Relaxed structures from a DFT study of these cases:
- perovskite SrTiO3 with 3 Ba for Sr in 8 formula units; one quasi-random cell, stress-free
- perovskite BaTiO3; stress-free

They can include metastable forms, forms that only their symmetry keeps from distorting, and reference structures, such as a clean host or a free molecule. Many lattices were held, and may come from another functional. Learned potentials proposed many of the starting structures, and made any amorphous part.

A crystal, started in the perovskite structure (Ba3Sr5Ti8O24), relaxed in PBEsol with the lattice free:
{"group": "Cm", "cell": {"a": 11.125, "b": 11.108, "c": 7.854, "beta": 90.12}, "sites": [["Ba", "2a", 0.4975, 0, 0.0013], ["Ba", "4b", 0.2476, 0.25, 0.0013], ["O", "2a", 0.2487, 0, 0.9952], ["O", "2a", 0.2531, 0, 0.4968], ["O", "2a", 0.2547, 0.5, 0.9951], ["O", "2a", 0.2557, 0.5, 0.4968], ["O", "4b", 0.0019, 0.2469, 0.9952], ["O", "4b", 0.003, 0.2486, 0.4968], ["O", "4b", 0.1265, 0.1236, 0.2521], ["O", "4b", 0.1268, 0.1239, 0.7403], ["O", "4b", 0.1283, 0.3752, 0.7396], ["O", "4b", 0.1285, 0.375, 0.2542], ["O", "4b", 0.3775, 0.1261, 0.7404], ["O", "4b", 0.3775, 0.126, 0.2533], ["O", "4b", 0.379, 0.3761, 0.7423], ["O", "4b", 0.3795, 0.3765, 0.2501], ["Sr", "2a", 0.4947, 0, 0.5029], ["Sr", "2a", 0.495, 0.5, 0.0045], ["Sr", "2a", 0.4955, 0.5, 0.5026], ["Sr", "4b", 0.2451, 0.2496, 0.5028], ["Ti", "2a", 0.2422, 0, 0.7512], ["Ti", "2a", 0.2428, 0, 0.2579], ["Ti", "2a", 0.2446, 0.5, 0.751], ["Ti", "2a", 0.2449, 0.5, 0.2587], ["Ti", "4b", 0.4936, 0.2515, 0.7513], ["Ti", "4b", 0.494, 0.2511, 0.2583]]}

A crystal, started in the perovskite structure (Ba3Sr5Ti8O24), relaxed in r2SCAN+rVV10 with the lattice free:
{"group": "Cm", "cell": {"a": 11.143, "b": 11.129, "c": 7.873, "beta": 90.11}, "sites": [["Ba", "2a", 0.4978, 0, 0.0011], ["Ba", "4b", 0.2479, 0.25, 0.0012], ["O", "2a", 0.248, 0, 0.995], ["O", "2a", 0.2522, 0, 0.4967], ["O", "2a", 0.2548, 0.5, 0.9948], ["O", "2a", 0.255, 0.5, 0.4967], ["O", "4b", 0.0014, 0.2465, 0.9949], ["O", "4b", 0.0027, 0.2485, 0.4967], ["O", "4b", 0.1261, 0.1233, 0.2525], ["O", "4b", 0.1264, 0.1236, 0.7403], ["O", "4b", 0.1281, 0.3754, 0.7393], ["O", "4b", 0.1282, 0.3752, 0.2549], ["O", "4b", 0.3772, 0.1262, 0.2543], ["O", "4b", 0.3772, 0.1263, 0.7399], ["O", "4b", 0.3789, 0.376, 0.7417], ["O", "4b", 0.3793, 0.3764, 0.2511], ["Sr", "2a", 0.4957, 0, 0.5025], ["Sr", "2a", 0.4959, 0.5, 0.0037], ["Sr", "2a", 0.4963, 0.5, 0.5022], ["Sr", "4b", 0.2461, 0.2497, 0.5024], ["Ti", "2a", 0.2425, 0, 0.751], ["Ti", "2a", 0.2431, 0, 0.2584], ["Ti", "2a", 0.245, 0.5, 0.7508], ["Ti", "2a", 0.2454, 0.5, 0.2591], ["Ti", "4b", 0.4939, 0.2516, 0.751], ["Ti", "4b", 0.4944, 0.2513, 0.2588]]}

A crystal, started in the perovskite structure (Ba3Sr5Ti8O24), relaxed in LDA with the lattice free:
{"group": "Cm", "cell": {"a": 11.008, "b": 11.003, "c": 7.777, "beta": 90.03}, "sites": [["Ba", "2a", 0.4993, 0.5, 0.002], ["Ba", "4b", 0.2493, 0.25, 0.002], ["O", "2a", 0.2486, 0.5, 0.9986], ["O", "2a", 0.2526, 0.5, 0.4995], ["O", "2a", 0.255, 0, 0.9985], ["O", "2a", 0.2554, 0, 0.4995], ["O", "4b", 0.0022, 0.2532, 0.9986], ["O", "4b", 0.0026, 0.2514, 0.4995], ["O", "4b", 0.1262, 0.3762, 0.2547], ["O", "4b", 0.1264, 0.376, 0.7429], ["O", "4b", 0.128, 0.1252, 0.7417], ["O", "4b", 0.1281, 0.1253, 0.2568], ["O", "4b", 0.3771, 0.3743, 0.256], ["O", "4b", 0.3771, 0.3743, 0.7425], ["O", "4b", 0.3788, 0.1236, 0.7446], ["O", "4b", 0.3791, 0.1233, 0.253], ["Sr", "2a", 0.4974, 0.5, 0.5029], ["Sr", "2a", 0.4976, 0, 0.004], ["Sr", "2a", 0.4979, 0, 0.5027], ["Sr", "4b", 0.2477, 0.2503, 0.5028], ["Ti", "2a", 0.2455, 0.5, 0.7505], ["Ti", "2a", 0.2458, 0.5, 0.2573], ["Ti", "2a", 0.2479, 0, 0.7503], ["Ti", "2a", 0.248, 0, 0.2577], ["Ti", "4b", 0.4968, 0.2487, 0.7505], ["Ti", "4b", 0.497, 0.2488, 0.2575]]}
